Relaxed point defects in Cd2SeTe (R3m)

Each is one defect in a periodic cell, named by the atoms that it adds and removes. Nearby atoms may have rearranged, and its site needn't be the most stable one. Unless it was free, the lattice is the bulk crystal's, which may come from another functional.

One Se vacancy (Cd24Se11Te12, charge -1, atomic moments summing to 0.5 μB), relaxed in r2SCAN+rVV10:
47
Lattice="-8.9237 2.5761 -7.2879 -2.2309 -9.0162 -7.2879 -11.1547 1.288 7.2879" pbc="T T T"
Cd -11.085 -6.41 -13.406
Cd -11.273 -4.097 -11.45
Te -11.155 -3.863 -8.53
Te -15.632 -3.879 -8.374
Te -6.732 -3.879 -8.363
Te -4.189 -7.873 -8.198
Te -8.919 0.313 -8.201
Cd -11.062 -1.281 -7.433
Cd -9.004 -5.193 -7.331
Cd -17.883 -5.119 -7.271
Cd -13.346 -5.124 -7.317
Se -9.02 -5.209 -4.656
Se -13.386 -5.132 -4.653
Se -4.513 -5.132 -4.719
Se -15.621 -1.289 -4.68
Se -6.699 -1.342 -4.718
Se -11.119 -1.231 -4.744
Se -13.311 2.57 -4.74
Se -17.865 -5.196 -4.607
Se -20.132 -1.28 -4.613
Cd -6.931 1.298 -4.142
Cd -10.912 1.42 -4.081
Cd -6.72 -6.442 -3.938
Cd -17.892 -2.595 -3.911
Cd -8.934 -2.602 -3.938
Cd -4.438 -2.564 -3.948
Cd -13.352 -2.528 -3.895
Cd -15.559 1.297 -3.897
Cd -15.607 -6.448 -3.752
Cd -11.236 -6.483 -3.717
Te -11.065 1.337 -1.206
Te -6.696 1.288 -1.229
Te -13.382 -2.572 -1.065
Te -8.944 -2.582 -1.087
Te -4.444 -2.561 -1.105
Te -15.613 1.298 -1.065
Te -11.352 -6.551 -0.828
Cd -15.66 -3.947 -0.093
Cd -6.68 -3.857 -0.053
Cd -17.943 0.018 -0.092
Cd -13.323 0.041 -0.086
Cd -4.407 0.079 -0.139
Cd -11.15 -3.906 0.01
Cd -8.885 0.014 -0.022
Se -13.334 0.032 2.585
Se -8.909 -0.008 2.639
Cd -11.159 -1.281 3.53

One Te vacancy (Cd24Se12Te11, charge +2), relaxed in r2SCAN+rVV10:
47
Lattice="-8.9237 2.5761 -7.2879 -2.2309 -9.0162 -7.2879 -11.1547 1.288 7.2879" pbc="T T T"
Se -11.127 -6.425 -11.853
Cd -11.213 -3.837 -11.137
Te -4.41 -7.645 -8.372
Te -6.698 -3.865 -8.358
Te -15.691 -3.765 -8.396
Te -8.825 0.012 -8.371
Te -11.163 -3.857 -8.329
Cd -13.46 -5.099 -7.365
Cd -8.924 -5.155 -7.328
Cd -11.105 -1.27 -7.34
Cd -4.503 -5.108 -7.226
Cd -6.678 -1.342 -7.226
Cd -15.529 -1.238 -7.217
Cd -17.42 -5.405 -7.089
Cd -9.345 2.337 -7.074
Se -8.934 -5.161 -4.666
Se -13.433 -5.135 -4.689
Se -11.138 -1.241 -4.692
Se -13.333 2.565 -4.69
Se -17.859 -5.149 -4.572
Se -4.497 -5.148 -4.617
Se -20.081 -1.302 -4.573
Se -15.58 -1.266 -4.608
Se -6.709 -1.321 -4.617
Cd -11.192 -6.46 -4.527
Cd -15.618 -6.51 -3.892
Cd -6.714 -6.492 -3.937
Cd -8.979 -2.572 -3.939
Cd -4.478 -2.584 -3.859
Cd -17.797 -2.547 -3.88
Cd -13.322 -2.55 -3.943
Cd -15.561 1.332 -3.943
Cd -6.696 1.224 -3.849
Cd -11.148 1.288 -3.8
Te -8.876 -2.695 -1.109
Te -13.419 -2.634 -1.113
Te -4.416 -2.547 -1.055
Te -15.683 1.283 -1.114
Te -11.157 1.287 -1.003
Te -6.696 1.276 -1.042
Cd -8.919 -0.097 -0.079
Cd -13.43 -0.027 -0.08
Cd -4.426 0.038 -0.05
Cd -11.16 -3.376 0.197
Se -13.422 -0.024 2.577
Se -8.932 -0.049 2.597
Cd -11.212 -1.257 3.395

One Te vacancy (Cd24Se12Te11, charge -2), relaxed in r2SCAN+rVV10:
47
Lattice="-8.9237 2.5761 -7.2879 -2.2309 -9.0162 -7.2879 -11.1547 1.288 7.2879" pbc="T T T"
Se -11.081 -6.395 -11.97
Cd -11.113 -3.844 -11.136
Te -15.955 -3.935 -8.291
Te -6.699 -3.867 -8.318
Te -11.231 -3.768 -8.286
Te -4.135 -7.812 -8.249
Te -8.827 0.331 -8.242
Cd -8.985 -5.187 -7.367
Cd -18.632 -4.889 -7.387
Cd -13.581 -5.087 -7.344
Cd -11.033 -1.13 -7.302
Se -17.836 -5.156 -4.718
Se -8.913 -5.15 -4.683
Se -4.464 -5.164 -4.657
Se -13.437 -5.116 -4.663
Se -20.072 -1.272 -4.703
Se -15.634 -1.301 -4.655
Se -6.705 -1.287 -4.658
Se -11.135 -1.257 -4.648
Se -13.345 2.571 -4.649
Cd -11.192 -6.461 -4.5
Cd -17.9 -2.612 -3.878
Cd -4.466 -2.578 -3.906
Cd -11.075 1.329 -3.899
Cd -6.658 1.314 -3.857
Cd -15.665 -6.453 -3.788
Cd -6.676 -6.455 -3.819
Cd -8.925 -2.562 -3.816
Cd -13.392 -2.515 -3.805
Cd -15.561 1.247 -3.798
Te -9.158 -2.839 -0.999
Te -13.244 -2.662 -0.997
Te -4.477 -2.584 -1.05
Te -6.647 1.176 -1.004
Te -11.114 1.306 -1.046
Te -15.613 1.462 -0.994
Cd -11.336 -4.663 -0.072
Cd -15.58 -3.89 -0.057
Cd -8.956 -0.206 -0.051
Cd -17.842 0.049 -0.06
Cd -13.425 -0.024 -0.05
Cd -12.554 -7.238 -0.036
Cd -6.741 -3.894 -0.035
Cd -4.269 0.026 -0.015
Se -8.911 -0.063 2.629
Se -13.38 0.002 2.628
Cd -11.186 -1.315 3.503

One Te vacancy (Cd24Se12Te11, charge -1, atomic moments summing to 0.5 μB), relaxed in r2SCAN+rVV10:
47
Lattice="-8.9237 2.5761 -7.2879 -2.2309 -9.0162 -7.2879 -11.1547 1.288 7.2879" pbc="T T T"
Se -11.081 -6.397 -11.99
Cd -11.134 -3.857 -11.119
Te -4.132 -7.806 -8.286
Te -15.949 -3.903 -8.288
Te -6.708 -3.87 -8.303
Te -11.242 -3.768 -8.278
Te -8.826 0.332 -8.285
Cd -9.002 -5.2 -7.376
Cd -13.591 -5.093 -7.352
Cd -18.586 -4.84 -7.348
Cd -11.025 -1.126 -7.305
Se -8.93 -5.159 -4.685
Se -4.474 -5.174 -4.663
Se -17.858 -5.146 -4.696
Se -13.438 -5.116 -4.669
Se -20.079 -1.298 -4.693
Se -11.135 -1.256 -4.651
Se -6.72 -1.291 -4.664
Se -13.348 2.574 -4.651
Se -15.619 -1.29 -4.63
Cd -11.2 -6.464 -4.474
Cd -4.486 -2.589 -3.914
Cd -11.076 1.332 -3.905
Cd -15.666 -6.46 -3.821
Cd -6.688 -6.456 -3.82
Cd -17.885 -2.597 -3.85
Cd -8.935 -2.571 -3.819
Cd -13.378 -2.522 -3.789
Cd -15.566 1.266 -3.785
Cd -6.677 1.299 -3.838
Te -4.456 -2.574 -1.061
Te -11.117 1.306 -1.053
Te -9.12 -2.849 -0.998
Te -13.224 -2.68 -0.982
Te -6.653 1.163 -0.995
Te -15.624 1.478 -0.978
Cd -11.255 -4.657 -0.055
Cd -15.582 -3.892 -0.066
Cd -8.968 -0.21 -0.059
Cd -17.856 0.049 -0.067
Cd -13.418 -0.022 -0.062
Cd -12.577 -7.254 -0.049
Cd -6.698 -3.872 -0.011
Cd -4.26 0.03 -0.017
Se -8.916 -0.062 2.622
Se -13.398 -0.006 2.612
Cd -11.196 -1.318 3.468

One interstitial Se atom (Cd24Se13Te12, charge -2), relaxed in r2SCAN+rVV10:
49
Lattice="-8.9237 2.5761 -7.2879 -2.2309 -9.0162 -7.2879 -11.1547 1.288 7.2879" pbc="T T T"
Se -11.205 -6.495 -11.864
Cd -10.798 -3.968 -11.097
Te -6.646 -3.834 -8.633
Te -4.486 -7.681 -8.352
Te -15.581 -3.866 -8.43
Te -8.891 -0.047 -8.359
Te -8.889 -7.551 -8.254
Te -10.975 -3.951 -8.255
Cd -17.853 -5.154 -7.415
Cd -13.335 -5.142 -7.371
Cd -11.155 -1.337 -7.339
Cd -4.56 -5.095 -7.166
Cd -6.671 -1.38 -7.201
Cd -9.059 2.498 -7.197
Cd -8.793 -5.088 -6.854
Se -6.852 -4.004 -5.241
Se -17.793 -4.991 -4.776
Se -19.889 -1.35 -4.798
Se -15.353 -1.164 -4.824
Se -13.623 -5.175 -4.726
Se -11.056 -1.348 -4.685
Se -13.365 2.649 -4.688
Se -3.993 -5.321 -4.577
Se -6.59 -0.853 -4.595
Se -9.58 -5.542 -4.329
Cd -4.596 -2.685 -4.056
Cd -17.542 -2.417 -4.067
Cd -6.85 -6.303 -3.969
Cd -8.832 -2.803 -3.976
Cd -15.792 -6.502 -3.895
Cd -13.279 -2.628 -3.916
Cd -11.219 1.222 -3.894
Cd -15.586 1.364 -3.921
Cd -11.724 -6.798 -3.8
Cd -6.591 1.591 -3.809
Te -4.38 -2.553 -1.19
Te -13.42 -2.612 -1.101
Te -8.887 -2.569 -1.149
Te -15.622 1.261 -1.103
Te -11.15 1.261 -1.072
Te -11.294 -6.539 -0.985
Cd -11.148 -3.887 -0.152
Cd -6.613 -3.839 -0.17
Cd -8.859 0.009 -0.077
Cd -4.49 -0.012 -0.056
Cd -13.392 -0.036 -0.041
Se -9.04 -0.237 2.564
Se -13.432 -0.046 2.6
Cd -11.286 -1.447 3.386

One interstitial Se atom (Cd24Se13Te12, charge -1, atomic moments summing to 0.7 μB), relaxed in r2SCAN+rVV10:
49
Lattice="-8.9237 2.5761 -7.2879 -2.2309 -9.0162 -7.2879 -11.1547 1.288 7.2879" pbc="T T T"
Se -11.16 -6.461 -11.908
Cd -10.865 -3.918 -11.134
Te -6.663 -3.866 -8.532
Te -4.458 -7.703 -8.37
Te -15.581 -3.869 -8.38
Te -8.883 -0.027 -8.372
Te -8.885 -7.603 -8.297
Te -11.006 -3.927 -8.295
Cd -17.849 -5.164 -7.388
Cd -13.325 -5.149 -7.366
Cd -11.14 -1.319 -7.361
Cd -6.668 -1.356 -7.257
Cd -4.491 -5.123 -7.244
Cd -8.989 2.527 -7.247
Cd -8.866 -5.144 -6.941
Se -7.069 -4.142 -5.108
Se -17.801 -5.01 -4.753
Se -19.901 -1.34 -4.761
Se -15.409 -1.19 -4.792
Se -13.598 -5.148 -4.726
Se -11.086 -1.306 -4.708
Se -13.352 2.599 -4.708
Se -4.089 -5.262 -4.629
Se -6.593 -0.962 -4.635
Se -9.538 -5.499 -4.317
Cd -4.546 -2.651 -4.027
Cd -17.587 -2.449 -3.985
Cd -15.768 -6.49 -3.905
Cd -6.77 -6.446 -3.886
Cd -8.909 -2.663 -3.903
Cd -13.295 -2.595 -3.917
Cd -15.577 1.341 -3.914
Cd -11.159 1.259 -3.904
Cd -11.747 -6.796 -3.828
Cd -6.593 1.515 -3.849
Te -4.391 -2.559 -1.178
Te -13.383 -2.59 -1.107
Te -8.888 -2.568 -1.104
Te -15.61 1.27 -1.105
Te -11.144 1.273 -1.087
Te -11.231 -6.501 -1.046
Cd -11.144 -3.881 -0.109
Cd -6.618 -3.838 -0.14
Cd -8.872 0.019 -0.077
Cd -4.466 -0.01 -0.074
Cd -13.38 -0.018 -0.041
Se -9.008 -0.207 2.564
Se -13.406 -0.03 2.596
Cd -11.255 -1.419 3.382

One interstitial Te atom (Cd24Se12Te13, charge -2), loosely relaxed in r2SCAN+rVV10:
49
Lattice="-8.9237 2.5761 -7.2879 -2.2309 -9.0162 -7.2879 -11.1547 1.288 7.2879" pbc="T T T"
Se -11.11 -6.394 -11.849
Cd -11.204 -3.843 -11.094
Te -15.664 -3.855 -8.289
Te -6.667 -3.79 -8.25
Te -11.094 -3.737 -8.261
Te -4.402 -7.295 -7.946
Te -8.46 -0.166 -7.775
Cd -13.351 -5.081 -7.365
Cd -17.918 -5.186 -7.308
Cd -8.898 -5.114 -7.238
Cd -15.707 -1.325 -7.154
Cd -9.014 2.541 -7.238
Cd -10.921 -1.166 -7.112
Cd -4.401 -4.772 -6.889
Cd -6.179 -1.383 -6.83
Se -13.541 -5.333 -4.76
Se -17.886 -5.193 -4.655
Se -20.132 -1.323 -4.698
Se -8.986 -5.185 -4.594
Se -11.193 -1.362 -4.478
Se -15.7 -1.339 -4.533
Se -13.456 2.591 -4.524
Se -4.485 -4.981 -4.282
Se -6.533 -1.397 -4.231
Cd -13.466 -2.781 -4.055
Cd -15.831 1.328 -4.117
Cd -11.282 -6.526 -3.951
Cd -11.143 1.297 -4.019
Cd -6.713 -6.417 -3.829
Cd -17.915 -2.619 -3.789
Cd -8.9 -2.595 -3.838
Cd -6.722 1.241 -3.825
Cd -4.121 -2.416 -3.396
Te -13.398 -2.707 -1.275
Te -15.713 1.375 -1.342
Te -10.981 1.397 -1.214
Te -11.215 -6.507 -1.13
Te -8.956 -2.612 -1.006
Te -6.563 1.32 -0.989
Cd -13.326 0.032 -0.942
Te -4.474 -2.587 -0.544
Cd -11.222 -3.953 -0.066
Cd -8.836 0.012 -0.105
Cd -4.262 0.138 0.126
Se -14.009 -0.267 1.543
Se -9.17 -0.052 2.493
Cd -11.671 -1.257 2.734
Cd -13.574 2.128 2.955
Te -12.797 0.193 4.747

Cd in place of one Se atom (Cd25Se11Te12, charge +4), relaxed in r2SCAN+rVV10:
48
Lattice="-8.9237 2.5761 -7.2879 -2.2309 -9.0162 -7.2879 -11.1547 1.288 7.2879" pbc="T T T"
Cd -11.087 -3.065 -11.02
Cd -11.197 -6.463 -8.935
Te -4.595 -7.632 -8.424
Te -15.7 -3.815 -8.418
Te -6.616 -3.817 -8.383
Te -8.918 -0.157 -8.417
Te -11.186 -3.769 -8.314
Cd -17.88 -5.176 -7.359
Cd -13.608 -5.078 -7.268
Cd -8.772 -5.058 -7.313
Cd -15.668 -1.316 -7.242
Cd -11.238 -1.011 -7.222
Se -13.316 -5.197 -4.692
Se -17.738 -5.072 -4.742
Se -8.877 -5.127 -4.723
Se -4.48 -5.123 -4.734
Se -11.164 -1.411 -4.667
Se -15.599 -1.28 -4.653
Se -6.674 -1.323 -4.739
Se -19.95 -1.23 -4.745
Se -13.492 2.627 -4.667
Cd -15.559 -6.397 -3.97
Cd -13.45 -2.665 -3.964
Cd -4.466 -2.58 -3.964
Cd -15.718 1.273 -3.962
Cd -11.057 -6.385 -3.908
Cd -6.683 -6.383 -3.903
Cd -8.867 -2.598 -3.906
Cd -17.798 -2.548 -3.863
Cd -11.901 0.854 -3.677
Cd -5.965 0.937 -3.732
Te -13.332 -2.534 -1.155
Te -15.557 1.326 -1.154
Te -11.141 -6.426 -1.102
Te -8.922 -2.669 -1.132
Te -4.563 -2.629 -1.146
Te -11.276 1.213 -0.981
Te -6.619 1.222 -1.028
Cd -11.196 -3.868 -0.075
Cd -15.526 -3.793 -0.07
Cd -17.746 0.051 -0.078
Cd -8.957 -0.227 0.025
Cd -4.253 -0.203 0.064
Cd -13.686 -0.168 0.167
Se -8.922 0.079 2.6
Se -13.366 0.01 2.716
Cd -11.086 -1.259 3.324
Cd -11.239 1.245 6.473

Cd in place of one Se atom (Cd25Se11Te12, charge -2), relaxed in r2SCAN+rVV10:
48
Lattice="-8.9237 2.5761 -7.2879 -2.2309 -9.0162 -7.2879 -11.1547 1.288 7.2879" pbc="T T T"
Cd -10.603 -6.115 -13.76
Cd -11.105 -3.889 -11.88
Cd -11.392 -6.567 -11.104
Te -11.135 -3.887 -8.637
Te -15.523 -3.857 -8.361
Te -6.72 -3.878 -8.367
Te -4.197 -7.898 -8.106
Te -8.944 0.319 -8.104
Cd -9.007 -5.199 -7.389
Cd -11.082 -1.363 -7.384
Cd -4.553 -5.263 -7.312
Cd -13.26 -5.164 -7.335
Cd -17.734 -5.134 -7.258
Cd -15.628 -1.29 -7.269
Cd -6.835 -1.305 -7.321
Se -13.371 -5.202 -4.658
Se -8.915 -5.147 -4.728
Se -4.536 -5.119 -4.666
Se -11.258 -1.425 -4.698
Se -6.708 -1.367 -4.674
Se -13.546 2.556 -4.689
Se -17.636 -5.152 -4.607
Se -15.603 -1.281 -4.617
Se -19.965 -1.1 -4.606
Cd -6.702 1.343 -4.577
Cd -6.707 -6.475 -3.911
Cd -11.114 -6.418 -3.899
Cd -17.845 -2.577 -3.903
Cd -8.965 -2.571 -3.915
Cd -13.429 -2.67 -3.818
Cd -4.579 -2.637 -3.781
Cd -15.711 1.295 -3.822
Cd -11.435 1.117 -3.738
Cd -15.524 -6.488 -3.647
Te -6.699 1.314 -1.341
Te -11.006 -6.359 -1.078
Te -8.878 -2.497 -1.076
Te -13.425 -2.615 -0.979
Te -4.451 -2.563 -0.967
Te -15.667 1.275 -0.983
Te -11.34 1.18 -0.813
Cd -4.487 0.106 -0.085
Cd -11.084 -3.78 0.029
Cd -8.871 0.114 -0.043
Cd -13.55 -0.096 0.239
Se -8.956 0.035 2.633
Se -13.462 -0.043 2.853
Cd -11.151 -1.179 3.643

Cd in place of one Se atom (Cd25Se11Te12, charge -4), relaxed in r2SCAN+rVV10:
48
Lattice="-8.9237 2.5761 -7.2879 -2.2309 -9.0162 -7.2879 -11.1547 1.288 7.2879" pbc="T T T"
Cd -11.195 -6.462 -13.338
Cd -10.999 -4.079 -11.829
Cd -11.205 -6.44 -10.28
Te -15.586 -3.863 -8.357
Te -6.707 -3.871 -8.361
Te -11.142 -3.713 -8.444
Te -4.232 -7.884 -8.251
Te -8.944 0.286 -8.253
Cd -13.279 -5.192 -7.365
Cd -9.021 -5.214 -7.407
Cd -17.912 -5.08 -7.373
Cd -4.536 -5.297 -7.307
Cd -6.853 -1.272 -7.315
Cd -11.047 -1.239 -7.187
Se -13.372 -5.231 -4.696
Se -4.449 -5.174 -4.655
Se -17.671 -5.1 -4.719
Se -8.907 -5.146 -4.728
Se -6.712 -1.251 -4.662
Se -19.934 -1.147 -4.715
Se -15.576 -1.263 -4.64
Se -11.225 -1.408 -4.544
Cd -11.001 1.361 -4.508
Cd -6.821 1.538 -4.48
Se -13.512 2.567 -4.53
Cd -6.68 -6.428 -3.923
Cd -17.825 -2.566 -3.919
Cd -8.901 -2.575 -3.93
Cd -4.597 -2.644 -3.88
Cd -11.094 -6.4 -3.792
Cd -13.42 -2.7 -3.843
Cd -15.741 1.323 -3.845
Cd -15.605 -6.464 -3.747
Te -8.912 -2.55 -1.075
Te -11.266 1.219 -1.09
Te -6.54 1.215 -1.147
Te -11.352 -6.553 -1.016
Te -13.43 -2.609 -1
Te -4.423 -2.556 -1.02
Te -15.661 1.266 -1
Cd -11.123 -3.957 -0.08
Cd -8.899 0.111 -0.082
Cd -6.673 -3.849 -0.012
Cd -13.419 -0.026 0.127
Cd -4.355 0.058 0.116
Se -8.983 0.059 2.588
Se -13.465 -0.041 2.749
Cd -11.167 -1.25 3.539

Cd in place of one Se atom (Cd25Se11Te12, charge -3, atomic moments summing to 0.5 μB), relaxed in r2SCAN+rVV10:
48
Lattice="-8.9237 2.5761 -7.2879 -2.2309 -9.0162 -7.2879 -11.1547 1.288 7.2879" pbc="T T T"
Cd -11.196 -6.456 -13.322
Cd -11.001 -3.982 -11.864
Cd -11.21 -6.446 -10.466
Te -11.16 -3.849 -8.515
Te -15.577 -3.867 -8.35
Te -6.726 -3.884 -8.349
Te -4.233 -7.885 -8.172
Te -8.947 0.282 -8.175
Cd -4.53 -5.26 -7.305
Cd -13.314 -5.207 -7.304
Cd -9.014 -5.21 -7.332
Cd -17.88 -5.081 -7.326
Cd -11.073 -1.32 -7.318
Cd -6.824 -1.289 -7.319
Se -8.911 -5.152 -4.671
Se -17.632 -5.116 -4.667
Se -4.46 -5.144 -4.656
Se -11.23 -1.444 -4.659
Se -6.693 -1.286 -4.667
Se -19.925 -1.106 -4.667
Se -13.352 -5.226 -4.648
Se -15.585 -1.269 -4.643
Se -13.546 2.579 -4.639
Cd -11.097 1.304 -4.461
Cd -6.742 1.475 -4.535
Cd -6.666 -6.444 -3.913
Cd -17.828 -2.569 -3.902
Cd -8.911 -2.561 -3.922
Cd -4.543 -2.615 -3.885
Cd -13.425 -2.677 -3.835
Cd -15.727 1.308 -3.842
Cd -15.554 -6.48 -3.698
Cd -11.094 -6.404 -3.725
Te -6.67 1.266 -1.225
Te -8.912 -2.541 -1.071
Te -11.234 1.243 -1.134
Te -13.41 -2.604 -0.996
Te -4.431 -2.552 -1.034
Te -15.654 1.281 -1.001
Te -11.335 -6.546 -0.936
Cd -11.107 -3.932 -0.037
Cd -6.677 -3.851 -0.017
Cd -8.933 0.088 -0.028
Cd -4.446 0.089 -0.008
Cd -13.401 -0.008 0.078
Se -8.972 0.072 2.631
Se -13.422 -0.016 2.719
Cd -11.159 -1.199 3.587

Cd in place of one Te atom (Cd25Se12Te11, charge +2), relaxed in r2SCAN+rVV10:
48
Lattice="-8.9237 2.5761 -7.2879 -2.2309 -9.0162 -7.2879 -11.1547 1.288 7.2879" pbc="T T T"
Se -11.116 -6.422 -11.903
Cd -11.211 -3.851 -11.141
Te -4.415 -7.671 -8.397
Te -15.662 -3.805 -8.377
Te -8.866 -0.002 -8.363
Te -6.72 -3.886 -8.345
Te -11.18 -3.83 -8.33
Cd -8.97 -5.166 -7.319
Cd -13.436 -5.129 -7.326
Cd -11.157 -1.27 -7.282
Cd -6.669 -1.347 -7.255
Cd -17.665 -5.238 -7.201
Cd -4.513 -5.138 -7.244
Cd -15.524 -1.268 -7.231
Cd -9.137 2.494 -7.178
Se -13.418 -5.135 -4.663
Se -8.925 -5.149 -4.66
Se -11.13 -1.247 -4.654
Se -13.351 2.576 -4.67
Se -4.49 -5.151 -4.63
Se -17.884 -5.145 -4.627
Se -20.081 -1.327 -4.595
Se -15.588 -1.287 -4.616
Se -6.701 -1.303 -4.636
Cd -11.174 -6.402 -4.21
Cd -15.639 -6.47 -3.928
Cd -6.707 -6.468 -3.916
Cd -17.804 -2.571 -3.864
Cd -13.332 -2.552 -3.923
Cd -8.947 -2.569 -3.922
Cd -4.479 -2.586 -3.881
Cd -15.564 1.295 -3.929
Cd -11.139 1.31 -3.85
Cd -6.698 1.242 -3.843
Cd -11.162 -7.744 -1.577
Te -8.867 -2.687 -1.089
Te -13.431 -2.629 -1.098
Te -4.424 -2.545 -1.067
Te -15.621 1.26 -1.086
Te -11.13 1.295 -1.036
Te -6.676 1.269 -1.036
Cd -8.911 -0.074 -0.073
Cd -13.349 -0.037 -0.033
Cd -4.413 0.022 -0.022
Cd -11.163 -3.451 0.16
Se -13.409 -0.013 2.605
Se -8.929 -0.026 2.627
Cd -11.208 -1.295 3.381

Cd in place of one Te atom (Cd25Se12Te11, charge +4), relaxed in r2SCAN+rVV10:
48
Lattice="-8.9237 2.5761 -7.2879 -2.2309 -9.0162 -7.2879 -11.1547 1.288 7.2879" pbc="T T T"
Se -11.116 -6.4 -11.816
Cd -11.233 -3.806 -11.158
Te -4.355 -7.573 -8.368
Te -6.678 -3.831 -8.389
Te -15.699 -3.685 -8.391
Te -11.117 -3.847 -8.35
Te -8.98 -0.042 -8.305
Cd -13.459 -4.963 -7.353
Cd -8.881 -5.099 -7.298
Cd -4.532 -5.064 -7.175
Cd -11.417 -1.418 -7.151
Cd -6.656 -1.388 -7.161
Cd -15.491 -1.163 -7.207
Cd -17.342 -5.34 -7.03
Cd -9.401 2.374 -7.008
Se -13.447 -5.052 -4.688
Se -8.927 -5.12 -4.654
Se -13.285 2.645 -4.691
Cd -11.207 -6.339 -4.598
Se -4.51 -5.115 -4.584
Se -20.088 -1.311 -4.588
Se -15.572 -1.25 -4.603
Se -6.722 -1.262 -4.583
Se -11.124 -1.192 -4.587
Se -17.869 -5.115 -4.548
Cd -15.429 1.315 -4.073
Cd -15.608 -6.406 -3.87
Cd -6.724 -6.433 -3.91
Cd -8.959 -2.557 -3.918
Cd -4.53 -2.578 -3.85
Cd -17.793 -2.521 -3.906
Cd -13.315 -2.499 -3.887
Cd -6.691 1.272 -3.814
Cd -11.141 1.354 -3.775
Cd -17.856 2.36 -2.104
Te -8.877 -2.708 -1.09
Te -13.445 -2.613 -1.079
Te -4.405 -2.451 -1.056
Te -15.532 1.278 -1.08
Te -6.645 1.333 -1.011
Te -11.166 1.409 -0.972
Cd -8.916 -0.06 -0.356
Cd -4.359 0.121 -0.042
Cd -13.168 -0.133 0.074
Cd -11.171 -3.407 0.177
Se -8.959 0.011 2.575
Se -13.492 0.065 2.65
Cd -11.394 -1.33 3.346

Cd in place of one Te atom (Cd25Se12Te11, charge -2), relaxed in r2SCAN+rVV10:
48
Lattice="-8.9237 2.5761 -7.2879 -2.2309 -9.0162 -7.2879 -11.1547 1.288 7.2879" pbc="T T T"
Se -11.127 -6.425 -11.673
Cd -11.158 -3.794 -11.085
Te -16.059 -3.994 -8.362
Te -6.71 -3.878 -8.415
Te -11.274 -3.717 -8.272
Te -4.025 -7.856 -8.157
Te -8.816 0.431 -8.16
Cd -9.018 -5.206 -7.578
Cd -13.649 -5.033 -7.442
Cd -11.012 -1.082 -7.333
Cd -18.514 -5.417 -7.058
Cd -21.321 -4.59 -6.81
Se -8.821 -5.09 -4.951
Se -13.439 -5.118 -4.809
Se -15.619 -1.286 -4.762
Se -4.479 -5.156 -4.685
Se -11.146 -1.276 -4.675
Se -6.699 -1.3 -4.684
Se -13.371 2.578 -4.679
Se -17.749 -5.217 -4.486
Se -20.083 -1.183 -4.521
Cd -11.103 -6.401 -4.185
Cd -6.75 -6.417 -3.887
Cd -17.844 -2.573 -3.949
Cd -13.402 -2.591 -3.92
Cd -8.927 -2.632 -3.889
Cd -4.462 -2.581 -3.897
Cd -15.638 1.286 -3.92
Cd -6.639 1.246 -3.782
Cd -11.194 1.267 -3.845
Cd -15.503 -6.443 -3.68
Cd -10.796 -6.271 -1.592
Te -9.251 -2.883 -1.076
Te -4.507 -2.604 -1.056
Te -13.44 -2.499 -1.088
Te -15.575 1.203 -1.086
Te -6.626 1.109 -0.972
Te -11.091 1.326 -1.026
Cd -15.649 -3.934 -0.088
Cd -6.824 -3.941 -0.141
Cd -8.955 -0.284 -0.137
Cd -17.918 0 -0.089
Cd -4.208 0.02 -0.051
Cd -13.328 0.032 0.052
Cd -11.696 -4.318 0.176
Se -8.927 -0.06 2.49
Se -13.356 0.01 2.7
Cd -11.101 -1.214 3.607

Cd in place of one Te atom (Cd25Se12Te11, charge -1, atomic moments summing to 0.5 μB), relaxed in r2SCAN+rVV10:
48
Lattice="-8.9237 2.5761 -7.2879 -2.2309 -9.0162 -7.2879 -11.1547 1.288 7.2879" pbc="T T T"
Se -11.123 -6.422 -11.765
Cd -11.201 -3.831 -11.062
Te -16.042 -3.936 -8.361
Te -6.714 -3.882 -8.4
Te -11.299 -3.724 -8.261
Te -4.033 -7.849 -8.192
Te -8.811 0.421 -8.193
Cd -9.039 -5.218 -7.607
Cd -4.517 -5.235 -7.359
Cd -13.658 -5.067 -7.428
Cd -6.783 -1.301 -7.362
Cd -11.015 -1.084 -7.316
Cd -18.356 -5.311 -7.016
Cd -21.37 -4.622 -6.949
Se -8.839 -5.101 -4.977
Se -13.455 -5.128 -4.798
Se -4.495 -5.168 -4.676
Se -15.596 -1.275 -4.711
Se -11.145 -1.275 -4.665
Se -6.72 -1.309 -4.678
Se -13.37 2.58 -4.665
Se -20.099 -1.222 -4.46
Se -17.795 -5.212 -4.439
Cd -11.122 -6.411 -4.202
Cd -6.775 -6.415 -3.914
Cd -8.942 -2.655 -3.917
Cd -17.817 -2.561 -3.921
Cd -13.38 -2.604 -3.902
Cd -4.487 -2.591 -3.91
Cd -15.64 1.31 -3.902
Cd -11.172 1.28 -3.857
Cd -6.691 1.227 -3.767
Cd -15.519 -6.471 -3.719
Cd -10.672 -6.192 -1.628
Te -9.195 -2.9 -1.075
Te -13.411 -2.582 -1.06
Te -4.483 -2.587 -1.067
Te -15.625 1.265 -1.057
Te -6.643 1.093 -0.969
Te -11.124 1.306 -1.037
Cd -6.76 -3.902 -0.083
Cd -8.986 -0.276 -0.13
Cd -13.373 0 0.012
Cd -4.212 0.021 -0.03
Cd -11.533 -4.237 0.243
Se -8.94 -0.067 2.497
Se -13.385 -0.005 2.666
Cd -11.128 -1.203 3.568
